Relaxed structures: InSb2O4Br

In InSb2O4Br, every In atom was replaced by Al, Ga or Tl. Each began in the structure of InSb2O4Br, and the atoms and the lattice relaxed within its symmetry.

InSb2O4Br (P4/mmm), relaxed in HSE06 (VASP):
{"group": "P4/mmm", "cell": {"a": 3.725, "c": 9.036}, "sites": [["Br", "1b", 0, 0, 0.5], ["In", "1a", 0, 0, 0], ["O", "4i", 0, 0.5, 0.1483], ["Sb", "2h", 0.5, 0.5, 0.2659]]}

InSb2O4Br (P4/mmm), relaxed in LDA (GPAW):
{"group": "P4/mmm", "cell": {"a": 3.692, "c": 8.763}, "sites": [["Br", "1b", 0, 0, 0.5], ["In", "1a", 0, 0, 0], ["O", "4i", 0, 0.5, 0.1507], ["Sb", "2h", 0.5, 0.5, 0.2719]]}

InSb2O4Br (P4/mmm), relaxed in r2SCAN+D4 (VASP):
{"group": "P4/mmm", "cell": {"a": 3.727, "c": 8.977}, "sites": [["Br", "1b", 0, 0, 0.5], ["In", "1a", 0, 0, 0], ["O", "4i", 0, 0.5, 0.1491], ["Sb", "2h", 0.5, 0.5, 0.2676]]}

InSb2O4Br (P4/mmm), relaxed in vdW-DF (SIESTA):
{"group": "P4/mmm", "cell": {"a": 3.872, "c": 9.399}, "sites": [["Br", "1b", 0, 0, 0.5], ["In", "1a", 0, 0, 0], ["O", "4i", 0, 0.5, 0.146], ["Sb", "2h", 0.5, 0.5, 0.2644]]}

AlSb2O4Br (P4/mmm), unstable to distortion according to a learned potential, relaxed in PBEsol (VASP):
{"group": "P4/mmm", "cell": {"a": 3.589, "c": 8.859}, "sites": [["Al", "1a", 0, 0, 0], ["Br", "1b", 0, 0, 0.5], ["O", "4i", 0, 0.5, 0.1343], ["Sb", "2h", 0.5, 0.5, 0.2625]]}

AlSb2O4Br (P4/mmm), unstable to distortion according to a learned potential, relaxed in r2SCAN (VASP):
{"group": "P4/mmm", "cell": {"a": 3.587, "c": 9.037}, "sites": [["Al", "1a", 0, 0, 0], ["Br", "1b", 0, 0, 0.5], ["O", "4i", 0, 0.5, 0.1318], ["Sb", "2h", 0.5, 0.5, 0.2564]]}

AlSb2O4Br (P4/mmm), unstable to distortion according to a learned potential, relaxed in LDA (GPAW):
{"group": "P4/mmm", "cell": {"a": 3.555, "c": 8.758}, "sites": [["Al", "1a", 0, 0, 0], ["Br", "1b", 0, 0, 0.5], ["O", "4i", 0, 0.5, 0.1348], ["Sb", "2h", 0.5, 0.5, 0.2627]]}

AlSb2O4Br (P4/mmm), unstable to distortion according to a learned potential, relaxed in r2SCAN+D4 (VASP):
{"group": "P4/mmm", "cell": {"a": 3.578, "c": 8.963}, "sites": [["Al", "1a", 0, 0, 0], ["Br", "1b", 0, 0, 0.5], ["O", "4i", 0, 0.5, 0.1325], ["Sb", "2h", 0.5, 0.5, 0.2581]]}

AlSb2O4Br (P4/mmm), unstable to distortion according to a learned potential, relaxed in vdW-DF (SIESTA):
{"group": "P4/mmm", "cell": {"a": 3.712, "c": 9.325}, "sites": [["Al", "1a", 0, 0, 0], ["Br", "1b", 0, 0, 0.5], ["O", "4i", 0, 0.5, 0.1306], ["Sb", "2h", 0.5, 0.5, 0.2568]]}

GaSb2O4Br (P4/mmm), unstable to distortion according to a learned potential, relaxed in PBEsol (VASP):
{"group": "P4/mmm", "cell": {"a": 3.636, "c": 8.849}, "sites": [["Br", "1b", 0, 0, 0.5], ["Ga", "1a", 0, 0, 0], ["O", "4i", 0, 0.5, 0.1394], ["Sb", "2h", 0.5, 0.5, 0.2651]]}

GaSb2O4Br (P4/mmm), unstable to distortion according to a learned potential, relaxed in r2SCAN (VASP):
{"group": "P4/mmm", "cell": {"a": 3.635, "c": 9.028}, "sites": [["Br", "1b", 0, 0, 0.5], ["Ga", "1a", 0, 0, 0], ["O", "4i", 0, 0.5, 0.1367], ["Sb", "2h", 0.5, 0.5, 0.2589]]}

GaSb2O4Br (P4/mmm), unstable to distortion according to a learned potential, relaxed in LDA (GPAW):
{"group": "P4/mmm", "cell": {"a": 3.596, "c": 8.747}, "sites": [["Br", "1b", 0, 0, 0.5], ["Ga", "1a", 0, 0, 0], ["O", "4i", 0, 0.5, 0.1394], ["Sb", "2h", 0.5, 0.5, 0.2651]]}

GaSb2O4Br (P4/mmm), unstable to distortion according to a learned potential, relaxed in r2SCAN+D4 (VASP):
{"group": "P4/mmm", "cell": {"a": 3.626, "c": 8.954}, "sites": [["Br", "1b", 0, 0, 0.5], ["Ga", "1a", 0, 0, 0], ["O", "4i", 0, 0.5, 0.1375], ["Sb", "2h", 0.5, 0.5, 0.2607]]}

GaSb2O4Br (P4/mmm), unstable to distortion according to a learned potential, relaxed in vdW-DF (SIESTA):
{"group": "P4/mmm", "cell": {"a": 3.774, "c": 9.335}, "sites": [["Br", "1b", 0, 0, 0.5], ["Ga", "1a", 0, 0, 0], ["O", "4i", 0, 0.5, 0.1362], ["Sb", "2h", 0.5, 0.5, 0.2593]]}

TlSb2O4Br (P4/mmm), relaxed in PBEsol (VASP):
{"group": "P4/mmm", "cell": {"a": 3.778, "c": 8.975}, "sites": [["Br", "1b", 0, 0, 0.5], ["O", "4i", 0, 0.5, 0.1585], ["Sb", "2h", 0.5, 0.5, 0.2754], ["Tl", "1a", 0, 0, 0]]}

TlSb2O4Br (P4/mmm), relaxed in r2SCAN (VASP):
{"group": "P4/mmm", "cell": {"a": 3.783, "c": 9.159}, "sites": [["Br", "1b", 0, 0, 0.5], ["O", "4i", 0, 0.5, 0.156], ["Sb", "2h", 0.5, 0.5, 0.2694], ["Tl", "1a", 0, 0, 0]]}

TlSb2O4Br (P4/mmm), relaxed in LDA (GPAW):
{"group": "P4/mmm", "cell": {"a": 3.736, "c": 8.85}, "sites": [["Br", "1b", 0, 0, 0.5], ["O", "4i", 0, 0.5, 0.1583], ["Sb", "2h", 0.5, 0.5, 0.2757], ["Tl", "1a", 0, 0, 0]]}

TlSb2O4Br (P4/mmm), relaxed in r2SCAN+D4 (VASP):
{"group": "P4/mmm", "cell": {"a": 3.773, "c": 9.075}, "sites": [["Br", "1b", 0, 0, 0.5], ["O", "4i", 0, 0.5, 0.1569], ["Sb", "2h", 0.5, 0.5, 0.2714], ["Tl", "1a", 0, 0, 0]]}

TlSb2O4Br (P4/mmm), relaxed in vdW-DF (SIESTA):
{"group": "P4/mmm", "cell": {"a": 3.93, "c": 9.515}, "sites": [["Br", "1b", 0, 0, 0.5], ["O", "4i", 0, 0.5, 0.1542], ["Sb", "2h", 0.5, 0.5, 0.2681], ["Tl", "1a", 0, 0, 0]]}

GaSb2O4Br (P4/mmm), held on the lattice of InSb2O4Br, relaxed in HSE06 (VASP):
{"group": "P4/mmm", "cell": {"a": 3.725, "c": 9.037}, "sites": [["Br", "1b", 0, 0, 0.5], ["Ga", "1a", 0, 0, 0], ["O", "4i", 0, 0.5, 0.1375], ["Sb", "2h", 0.5, 0.5, 0.256]]}

GaSb2O4Br (P4/mmm), held on the lattice of InSb2O4Br, relaxed in PBEsol (VASP):
{"group": "P4/mmm", "cell": {"a": 3.733, "c": 8.876}, "sites": [["Br", "1b", 0, 0, 0.5], ["Ga", "1a", 0, 0, 0], ["O", "4i", 0, 0.5, 0.1399], ["Sb", "2h", 0.5, 0.5, 0.262]]}

GaSb2O4Br (P4/mmm), held on the lattice of InSb2O4Br, relaxed in r2SCAN (VASP):
{"group": "P4/mmm", "cell": {"a": 3.736, "c": 9.057}, "sites": [["Br", "1b", 0, 0, 0.5], ["Ga", "1a", 0, 0, 0], ["O", "4i", 0, 0.5, 0.1372], ["Sb", "2h", 0.5, 0.5, 0.2558]]}

GaSb2O4Br (P4/mmm), held on the lattice of InSb2O4Br, relaxed in LDA (GPAW):
{"group": "P4/mmm", "cell": {"a": 3.692, "c": 8.761}, "sites": [["Br", "1b", 0, 0, 0.5], ["Ga", "1a", 0, 0, 0], ["O", "4i", 0, 0.5, 0.1398], ["Sb", "2h", 0.5, 0.5, 0.2623]]}

GaSb2O4Br (P4/mmm), held on the lattice of InSb2O4Br, relaxed in r2SCAN+D4 (VASP):
{"group": "P4/mmm", "cell": {"a": 3.727, "c": 8.976}, "sites": [["Br", "1b", 0, 0, 0.5], ["Ga", "1a", 0, 0, 0], ["O", "4i", 0, 0.5, 0.1381], ["Sb", "2h", 0.5, 0.5, 0.2577]]}

GaSb2O4Br (P4/mmm), held on the lattice of InSb2O4Br, relaxed in vdW-DF (SIESTA):
{"group": "P4/mmm", "cell": {"a": 3.872, "c": 9.398}, "sites": [["Br", "1b", 0, 0, 0.5], ["Ga", "1a", 0, 0, 0], ["O", "4i", 0, 0.5, 0.1366], ["Sb", "2h", 0.5, 0.5, 0.256]]}
